Relaxed structures from a DFT study of InMe3 adsorbed on bare Pt(111)

They can include metastable forms and reference structures, such as a clean host or a free molecule. Learned potentials proposed many of the starting structures, and made any amorphous part.

A slab (C3H9InPt64), relaxed in r2SCAN+rVV10 with the first 32 atoms held:
77
Lattice="11.1024 0 0 -5.5512 9.615 0 0 0 28" pbc="T T F"
Pt 0 1.603 5
Pt 2.776 1.603 5
Pt 5.551 1.603 5
Pt 8.327 1.603 5
Pt -1.388 4.006 5
Pt 1.388 4.006 5
Pt 4.163 4.006 5
Pt 6.939 4.006 5
Pt -2.776 6.41 5
Pt 0 6.41 5
Pt 2.776 6.41 5
Pt 5.551 6.41 5
Pt -4.163 8.814 5
Pt -1.388 8.814 5
Pt 1.388 8.814 5
Pt 4.163 8.814 5
Pt 1.388 0.801 7.266
Pt 4.163 0.801 7.266
Pt 6.939 0.801 7.266
Pt 9.715 0.801 7.266
Pt 0 3.205 7.266
Pt 2.776 3.205 7.266
Pt 5.551 3.205 7.266
Pt 8.327 3.205 7.266
Pt -1.388 5.609 7.266
Pt 1.388 5.609 7.266
Pt 4.163 5.609 7.266
Pt 6.939 5.609 7.266
Pt -2.776 8.012 7.266
Pt 0 8.012 7.266
Pt 2.776 8.012 7.266
Pt 5.551 8.012 7.266
Pt 2.775 0.006 9.503
Pt 5.559 0 9.513
Pt 11.094 0 9.513
Pt 1.382 2.408 9.503
Pt 4.169 2.408 9.503
Pt 6.956 2.396 9.543
Pt 9.697 2.396 9.543
Pt -2.776 4.81 9.508
Pt 0 4.806 9.502
Pt 2.775 4.819 9.509
Pt 5.551 4.806 9.502
Pt -1.385 7.215 9.507
Pt 1.396 7.222 9.518
Pt 4.155 7.222 9.518
Pt 6.936 7.215 9.507
Pt 8.327 0.025 9.559
Pt 0.012 1.617 11.787
Pt 2.775 1.611 11.787
Pt 5.539 1.618 11.787
Pt -1.378 4.023 11.784
Pt 1.392 4.014 11.791
Pt 4.159 4.014 11.791
Pt 6.929 4.023 11.784
Pt -2.776 6.42 11.789
Pt -0.009 6.413 11.786
Pt 2.775 6.389 11.833
Pt 5.56 6.413 11.785
Pt -4.158 8.823 11.788
Pt -1.394 8.824 11.788
Pt 1.368 8.832 11.813
Pt 4.182 8.831 11.814
Pt 8.327 1.64 12.008
C 8.329 1.764 14.059
In 2.769 7.95 14.113
H 8.332 2.816 14.346
H 7.425 1.282 14.438
H 9.231 1.277 14.436
H 5.323 8.746 14.798
H 0.221 8.781 14.784
H 0.356 7.024 14.966
H 5.172 6.987 14.951
C 4.684 7.94 15.157
C 0.853 7.976 15.156
H 4.496 8.049 16.226
H 1.042 8.101 16.223

A slab (C3H9InPt64), relaxed in r2SCAN+rVV10 with the first 32 atoms held:
77
Lattice="11.1024 0 0 -5.5512 9.615 0 0 0 28" pbc="T T F"
Pt 0 1.603 5
Pt 2.776 1.603 5
Pt 5.551 1.603 5
Pt 8.327 1.603 5
Pt -1.388 4.006 5
Pt 1.388 4.006 5
Pt 4.163 4.006 5
Pt 6.939 4.006 5
Pt -2.776 6.41 5
Pt 0 6.41 5
Pt 2.776 6.41 5
Pt 5.551 6.41 5
Pt -4.163 8.814 5
Pt -1.388 8.814 5
Pt 1.388 8.814 5
Pt 4.163 8.814 5
Pt 1.388 0.801 7.266
Pt 4.163 0.801 7.266
Pt 6.939 0.801 7.266
Pt 9.715 0.801 7.266
Pt 0 3.205 7.266
Pt 2.776 3.205 7.266
Pt 5.551 3.205 7.266
Pt 8.327 3.205 7.266
Pt -1.388 5.609 7.266
Pt 1.388 5.609 7.266
Pt 4.163 5.609 7.266
Pt 6.939 5.609 7.266
Pt -2.776 8.012 7.266
Pt 0 8.012 7.266
Pt 2.776 8.012 7.266
Pt 5.551 8.012 7.266
Pt 2.772 0.002 9.507
Pt 8.323 0.002 9.503
Pt 11.1 0 9.501
Pt -1.393 2.419 9.509
Pt 1.383 2.41 9.512
Pt 4.16 2.405 9.507
Pt 6.939 2.412 9.504
Pt -0.002 4.809 9.53
Pt 2.767 4.808 9.512
Pt 5.547 4.81 9.507
Pt -4.15 7.203 9.539
Pt -1.409 7.2 9.55
Pt 1.372 7.209 9.509
Pt 4.162 7.213 9.502
Pt -0.007 9.611 9.504
Pt -2.776 4.832 9.55
Pt -0.004 1.6 11.782
Pt 2.769 1.605 11.791
Pt 5.542 1.608 11.787
Pt 8.316 1.602 11.786
Pt -1.414 4 11.815
Pt 1.404 3.996 11.839
Pt 4.158 4.011 11.791
Pt 6.924 4.002 11.789
Pt -0.007 6.435 11.817
Pt 2.776 6.415 11.781
Pt 5.533 6.418 11.784
Pt -4.18 8.826 11.784
Pt -1.391 8.829 11.789
Pt 1.383 8.823 11.787
Pt 4.151 8.821 11.79
Pt -2.805 6.429 12.006
In 0.051 4.778 14.121
C -2.913 6.5 14.057
H -3.814 7.045 14.341
H -2.964 5.478 14.438
H -2.032 7.024 14.435
H 9.105 3.027 14.746
H 0.699 7.368 14.809
H 2.131 6.331 14.933
H -0.426 2.245 14.992
C -0.994 3.162 15.15
C 1.066 6.404 15.159
H -1.04 3.404 16.213
H 0.895 6.297 16.231

A slab (C3H9InPt64), relaxed in r2SCAN+rVV10 with the first 32 atoms held:
77
Lattice="11.1024 0 0 -5.5512 9.615 0 0 0 28" pbc="T T F"
Pt 0 1.603 5
Pt 2.776 1.603 5
Pt 5.551 1.603 5
Pt 8.327 1.603 5
Pt -1.388 4.006 5
Pt 1.388 4.006 5
Pt 4.163 4.006 5
Pt 6.939 4.006 5
Pt -2.776 6.41 5
Pt 0 6.41 5
Pt 2.776 6.41 5
Pt 5.551 6.41 5
Pt -4.163 8.814 5
Pt -1.388 8.814 5
Pt 1.388 8.814 5
Pt 4.163 8.814 5
Pt 1.388 0.801 7.266
Pt 4.163 0.801 7.266
Pt 6.939 0.801 7.266
Pt 9.715 0.801 7.266
Pt 0 3.205 7.266
Pt 2.776 3.205 7.266
Pt 5.551 3.205 7.266
Pt 8.327 3.205 7.266
Pt -1.388 5.609 7.266
Pt 1.388 5.609 7.266
Pt 4.163 5.609 7.266
Pt 6.939 5.609 7.266
Pt -2.776 8.012 7.266
Pt 0 8.012 7.266
Pt 2.776 8.012 7.266
Pt 5.551 8.012 7.266
Pt 0.005 0.016 9.51
Pt 2.771 0.01 9.5
Pt 5.551 -0.001 9.499
Pt 8.334 0.023 9.54
Pt 4.163 2.403 9.496
Pt 6.963 2.398 9.54
Pt -2.76 4.804 9.509
Pt 2.754 4.794 9.532
Pt 5.552 4.804 9.492
Pt -4.16 7.213 9.5
Pt -1.381 7.201 9.5
Pt 1.387 7.211 9.496
Pt 4.161 7.214 9.493
Pt 1.374 2.434 9.57
Pt 9.695 2.392 9.583
Pt 0.02 4.78 9.571
Pt 0.026 1.538 11.824
Pt 2.793 1.587 11.788
Pt 5.537 1.606 11.768
Pt 4.188 4.008 11.766
Pt 6.926 4.022 11.783
Pt -1.43 4.06 11.821
Pt -2.785 6.423 11.789
Pt -0.004 6.433 11.789
Pt 2.789 6.43 11.766
Pt 5.554 6.411 11.786
Pt -4.156 8.798 11.789
Pt -1.391 8.812 11.783
Pt 1.384 8.799 11.769
Pt 4.171 8.793 11.783
Pt 8.28 1.575 12.047
Pt 1.45 4.042 12.089
In -0.541 2.888 13.963
C 7.907 1.357 14.069
C 1.974 4.337 14.081
H 2.918 4.884 14.121
H 6.971 0.812 14.203
H 8.712 0.778 14.528
H 7.802 2.342 14.532
H 2.126 3.376 14.579
H 1.218 4.94 14.59
C -0.589 2.912 16.1
H 9.724 2.25 16.448
H -0.787 3.93 16.433
H 0.373 2.578 16.484

A slab (C3H9InPt64), relaxed in r2SCAN+rVV10 with the first 32 atoms held:
77
Lattice="11.1024 0 0 -5.5512 9.615 0 0 0 28" pbc="T T F"
Pt 0 1.6 5
Pt 2.78 1.6 5
Pt 5.55 1.6 5
Pt 8.33 1.6 5
Pt -1.39 4.01 5
Pt 1.39 4.01 5
Pt 4.16 4.01 5
Pt 6.94 4.01 5
Pt -2.78 6.41 5
Pt 0 6.41 5
Pt 2.78 6.41 5
Pt 5.55 6.41 5
Pt -4.16 8.81 5
Pt -1.39 8.81 5
Pt 1.39 8.81 5
Pt 4.16 8.81 5
Pt 1.39 0.8 7.27
Pt 4.16 0.8 7.27
Pt 6.94 0.8 7.27
Pt 9.72 0.8 7.27
Pt 0 3.2 7.27
Pt 2.78 3.2 7.27
Pt 5.55 3.2 7.27
Pt 8.33 3.2 7.27
Pt -1.39 5.61 7.27
Pt 1.39 5.61 7.27
Pt 4.16 5.61 7.27
Pt 6.94 5.61 7.27
Pt -2.78 8.01 7.27
Pt 0 8.01 7.27
Pt 2.78 8.01 7.27
Pt 5.55 8.01 7.27
Pt 1.399 2.389 9.514
Pt 4.164 2.399 9.536
Pt 6.93 2.389 9.512
Pt 9.716 2.397 9.508
Pt 0 4.803 9.504
Pt 2.78 4.797 9.516
Pt 5.548 4.797 9.514
Pt 8.328 4.803 9.504
Pt -1.388 7.225 9.542
Pt 1.389 7.204 9.511
Pt 4.164 7.205 9.513
Pt 6.939 7.204 9.513
Pt -5.543 9.608 9.509
Pt 2.77 9.609 9.508
Pt -2.755 9.6 9.556
Pt -0.02 9.6 9.553
Pt -0.004 1.591 11.792
Pt 2.758 1.582 11.822
Pt 5.572 1.58 11.819
Pt 8.334 1.591 11.79
Pt -1.387 3.99 11.794
Pt 1.384 4.001 11.786
Pt 4.165 4.022 11.844
Pt 6.944 4.001 11.784
Pt -2.777 6.387 11.788
Pt 0.003 6.387 11.787
Pt 2.775 6.399 11.795
Pt 5.553 6.399 11.795
Pt -4.174 8.8 11.793
Pt 1.401 8.8 11.792
Pt 4.164 8.8 11.792
Pt -1.387 8.776 12.01
In 4.182 2.457 14.125
C -1.391 8.646 14.061
H -1.394 7.593 14.344
H -2.293 9.132 14.439
H -0.487 9.127 14.442
H 1.623 1.644 14.777
H 6.726 1.625 14.797
H 6.608 3.388 14.934
H 1.783 3.397 14.99
C 2.265 2.434 15.165
C 6.105 2.446 15.154
H 2.45 2.288 16.23
H 5.925 2.35 16.226

A slab (C3H9InPt64), relaxed in r2SCAN+rVV10 with the first 32 atoms held:
77
Lattice="11.1024 0 0 -5.5512 9.615 0 0 0 28" pbc="T T F"
Pt 0 1.603 5
Pt 2.776 1.603 5
Pt 5.551 1.603 5
Pt 8.327 1.603 5
Pt -1.388 4.006 5
Pt 1.388 4.006 5
Pt 4.163 4.006 5
Pt 6.939 4.006 5
Pt -2.776 6.41 5
Pt 0 6.41 5
Pt 2.776 6.41 5
Pt 5.551 6.41 5
Pt -4.163 8.814 5
Pt -1.388 8.814 5
Pt 1.388 8.814 5
Pt 4.163 8.814 5
Pt 1.388 0.801 7.266
Pt 4.163 0.801 7.266
Pt 6.939 0.801 7.266
Pt 9.715 0.801 7.266
Pt 0 3.205 7.266
Pt 2.776 3.205 7.266
Pt 5.551 3.205 7.266
Pt 8.327 3.205 7.266
Pt -1.388 5.609 7.266
Pt 1.388 5.609 7.266
Pt 4.163 5.609 7.266
Pt 6.939 5.609 7.266
Pt -2.776 8.012 7.266
Pt 0 8.012 7.266
Pt 2.776 8.012 7.266
Pt 5.551 8.012 7.266
Pt -1.388 2.405 9.501
Pt 1.387 2.401 9.506
Pt 4.164 2.424 9.534
Pt 6.941 2.409 9.499
Pt -2.782 4.828 9.536
Pt 0.005 4.808 9.502
Pt 2.797 4.801 9.542
Pt 5.536 4.808 9.546
Pt -1.408 7.202 9.538
Pt 1.389 7.207 9.499
Pt 4.176 7.212 9.524
Pt -2.783 9.61 9.512
Pt -0.006 9.614 9.496
Pt 2.784 9.608 9.508
Pt 5.557 9.601 9.523
Pt -4.149 7.197 9.566
Pt 0 1.619 11.793
Pt 2.78 1.599 11.781
Pt 5.552 1.597 11.782
Pt 8.318 1.608 11.785
Pt -1.384 3.993 11.778
Pt 1.382 4.007 11.785
Pt 6.943 3.996 11.779
Pt 0.01 6.415 11.78
Pt 2.755 6.406 11.789
Pt 5.554 6.378 11.831
Pt -4.128 8.837 11.84
Pt -1.377 8.82 11.787
Pt 1.378 8.819 11.785
Pt 4.113 8.843 11.826
Pt 4.16 3.998 11.992
Pt -2.742 6.391 12.01
In 5.494 8.061 13.918
C 4.15 3.96 14.046
C -2.596 6.303 14.058
H -1.71 5.727 14.325
H 3.876 2.955 14.369
H 5.15 4.213 14.399
H 3.416 4.687 14.396
H -2.505 7.321 14.443
H 7.615 5.809 14.453
C 5.54 7.932 16.05
H 5.157 6.957 16.348
H -4.533 8.047 16.387
H 4.917 8.721 16.467

A slab (C3H9InPt64), relaxed in rev-vdW-DF2 with the first 32 atoms held:
77
Lattice="11.1835 0 0 -5.5917 9.6852 0 0 0 28.2044" pbc="T T F"
Pt 0 1.615 5.037
Pt 2.796 1.615 5.037
Pt 5.591 1.615 5.037
Pt 8.388 1.615 5.037
Pt -1.398 4.035 5.037
Pt 1.398 4.035 5.037
Pt 4.193 4.035 5.037
Pt 6.99 4.035 5.037
Pt -2.796 6.457 5.037
Pt 0 6.457 5.037
Pt 2.796 6.457 5.037
Pt 5.592 6.457 5.037
Pt -4.193 8.878 5.037
Pt -1.398 8.878 5.037
Pt 1.398 8.878 5.037
Pt 4.193 8.878 5.037
Pt 1.398 0.807 7.319
Pt 4.193 0.807 7.319
Pt 6.99 0.807 7.319
Pt 9.786 0.807 7.319
Pt 0 3.228 7.319
Pt 2.796 3.228 7.319
Pt 5.592 3.228 7.319
Pt 8.388 3.228 7.319
Pt -1.398 5.65 7.319
Pt 1.398 5.65 7.319
Pt 4.193 5.65 7.319
Pt 6.99 5.65 7.319
Pt -2.796 8.07 7.319
Pt 0 8.07 7.319
Pt 2.796 8.07 7.319
Pt 5.592 8.07 7.319
Pt -1.398 2.42 9.57
Pt 1.398 2.418 9.575
Pt 4.195 2.44 9.603
Pt 6.991 2.426 9.568
Pt 0.005 4.843 9.57
Pt 2.817 4.835 9.61
Pt 5.577 4.843 9.613
Pt -2.801 4.862 9.602
Pt -4.179 7.25 9.633
Pt -1.417 7.254 9.606
Pt 1.4 7.26 9.568
Pt 4.206 7.263 9.591
Pt -2.803 9.68 9.581
Pt -0.006 9.684 9.566
Pt 2.802 9.679 9.576
Pt 5.598 9.671 9.59
Pt 0.001 1.63 11.877
Pt 2.8 1.61 11.864
Pt 5.593 1.608 11.865
Pt 8.378 1.62 11.869
Pt -1.392 4.021 11.859
Pt 1.393 4.035 11.867
Pt 6.995 4.024 11.861
Pt 5.595 6.425 11.911
Pt 0.012 6.46 11.861
Pt 2.776 6.452 11.871
Pt -4.158 8.899 11.921
Pt -1.387 8.884 11.87
Pt 1.387 8.883 11.869
Pt 4.142 8.908 11.9
Pt 4.191 4.026 12.073
Pt -2.761 6.436 12.088
In 5.517 8.132 14.02
C 4.184 3.988 14.143
C -2.609 6.341 14.152
H -1.703 5.779 14.415
H 3.816 3.006 14.467
H 5.213 4.149 14.493
H 3.516 4.786 14.497
H 7.689 5.822 14.544
H -2.538 7.366 14.542
C 5.571 8.003 16.17
H 5.211 7.01 16.464
H -4.578 8.148 16.503
H 4.921 8.783 16.584

A slab (C3H9InPt64), relaxed in vdW-DF2 with the first 32 atoms held:
77
Lattice="11.6431 0 0 -5.8215 10.0832 0 0 0 29.3636" pbc="T T F"
Pt 0 1.681 5.243
Pt 2.911 1.681 5.243
Pt 5.821 1.681 5.243
Pt 8.732 1.681 5.243
Pt -1.456 4.201 5.243
Pt 1.456 4.201 5.243
Pt 4.366 4.201 5.243
Pt 7.277 4.201 5.243
Pt -2.911 6.722 5.243
Pt 0 6.722 5.243
Pt 2.911 6.722 5.243
Pt 5.821 6.722 5.243
Pt -4.366 9.243 5.243
Pt -1.456 9.243 5.243
Pt 1.456 9.243 5.243
Pt 4.366 9.243 5.243
Pt 1.456 0.84 7.62
Pt 4.366 0.84 7.62
Pt 7.277 0.84 7.62
Pt 10.188 0.84 7.62
Pt 0 3.361 7.62
Pt 2.911 3.361 7.62
Pt 5.821 3.361 7.62
Pt 8.732 3.361 7.62
Pt -1.456 5.882 7.62
Pt 1.456 5.882 7.62
Pt 4.366 5.882 7.62
Pt 7.277 5.882 7.62
Pt -2.911 8.402 7.62
Pt 0 8.402 7.62
Pt 2.911 8.402 7.62
Pt 5.821 8.402 7.62
Pt 5.809 -0.001 9.952
Pt -1.456 2.521 9.956
Pt 1.457 2.516 9.962
Pt 7.278 2.53 9.956
Pt 4.367 2.552 10.006
Pt 0.007 5.043 9.959
Pt 2.945 5.031 10.012
Pt 5.8 5.042 10.021
Pt -2.925 5.074 10.005
Pt -1.489 7.549 10.009
Pt 1.459 7.556 9.953
Pt 4.39 7.561 9.992
Pt -2.923 10.075 9.975
Pt 2.924 10.072 9.968
Pt 5.833 10.057 9.989
Pt -4.35 7.541 10.05
Pt -1.451 4.179 12.347
Pt 0.016 6.732 12.349
Pt 0.003 1.701 12.362
Pt 2.916 1.673 12.358
Pt 5.82 1.674 12.359
Pt 8.717 1.689 12.361
Pt 1.45 4.202 12.357
Pt 7.284 4.188 12.358
Pt 2.884 6.716 12.36
Pt 5.832 6.676 12.433
Pt -4.314 9.269 12.447
Pt -1.441 9.251 12.369
Pt 1.438 9.252 12.361
Pt 4.29 9.288 12.42
Pt 4.361 4.19 12.669
Pt -2.85 6.688 12.686
In 5.725 8.476 14.568
C 4.348 4.151 14.777
C -2.698 6.592 14.788
H -1.8 6.032 15.04
H 4.034 3.157 15.089
H 5.359 4.365 15.121
H 3.643 4.908 15.119
H 8.06 6.082 15.169
H -2.63 7.612 15.167
C 5.828 8.309 16.776
H 5.429 7.336 17.054
H -4.77 8.398 17.068
H 5.233 9.11 17.209
